Relaxed crystal structures

Ag5Ba2LaS6 (C2/m), relaxed in PBE:
{"group": "C2/m", "cell": {"a": 14.131, "b": 4.275, "c": 11.306, "beta": 95.25}, "sites": [["Ag", "2a", 0, 0, 0], ["Ag", "4i", 0.0172, 0, 0.2554], ["Ag", "4i", 0.3543, 0, 0.0354], ["Ba", "4i", 0.2519, 0, 0.7075], ["La", "2d", 0, 0.5, 0.5], ["S", "4i", 0.1312, 0, 0.4479], ["S", "4i", 0.1569, 0, 0.1013], ["S", "4i", 0.4114, 0, 0.2584]]}

Li2BaSnS4 (I-42m), relaxed in PBE:
{"group": "I-42m", "cell": {"a": 6.803, "c": 8.394}, "sites": [["Ba", "2a", 0, 0, 0], ["Sn", "2b", 0, 0, 0.5], ["Li", "4d", 0, 0.5, 0.25], ["S", "8i", 0.2034, 0.2034, 0.3302]]}

Li2BaSiTe4 (I-42m), relaxed in PBE:
{"group": "I-42m", "cell": {"a": 7.566, "c": 8.966}, "sites": [["Ba", "2a", 0, 0, 0], ["Si", "2b", 0, 0, 0.5], ["Li", "4d", 0, 0.5, 0.25], ["Te", "8i", 0.1936, 0.1936, 0.337]]}

Ba2SiTe4 (P21/m), relaxed in PBE:
{"group": "P2_1/m", "cell": {"a": 7.649, "b": 7.674, "c": 9.669, "beta": 108.42}, "sites": [["Ba", "2e", 0.2258, 0.25, 0.5532], ["Ba", "2e", 0.2675, 0.25, 0.0692], ["Si", "2e", 0.2134, 0.75, 0.2961], ["Te", "2e", 0.3792, 0.75, 0.5674], ["Te", "2e", 0.4043, 0.75, 0.1238], ["Te", "4f", -0.0035, 0.4935, 0.2352]]}

BaAl2Te4 (P4/nbm), relaxed in PBE:
{"group": "P4/nbm", "origin": 1, "cell": {"a": 8.675, "c": 6.756}, "sites": [["Ba", "2a", 0, 0, 0], ["Al", "2c", 0, 0.5, 0], ["Al", "2d", 0, 0.5, 0.5], ["Te", "8m", 0.167, 0.667, 0.25]]}

Ba3V2S8 (R-3m), no spin, relaxed in PBE:
{"group": "R-3m", "cell": {"a": 6.431, "c": 33.731}, "sites": [["Ba", "3a", 0, 0, 0], ["Ba", "6c", 0, 0, 0.1374], ["V", "6c", 0, 0, 0.4229], ["S", "6c", 0, 0, 0.3576], ["S", "18h", 0.1579, -0.1579, 0.219]]}

Ba3V2S8 (R-3m), no spin, relaxed in PBE:
{"group": "R-3m", "cell": {"a": 6.732, "c": 26.4}, "sites": [["Ba", "3a", 0, 0, 0], ["Ba", "6c", 0, 0, 0.2102], ["V", "6c", 0, 0, 0.4078], ["S", "6c", 0, 0, 0.3269], ["S", "18h", 0.1721, -0.1721, 0.5629]]}

BaLuCuS3 (Cmcm), relaxed in PBE:
{"group": "Cmcm", "cell": {"a": 3.976, "b": 13.546, "c": 10.098}, "sites": [["Ba", "4c", 0, 0.745, 0.25], ["Cu", "4c", 0, 0.4687, 0.25], ["Lu", "4a", 0, 0, 0], ["S", "8f", 0, 0.3703, 0.0604], ["S", "4c", 0, 0.0663, 0.25]]}
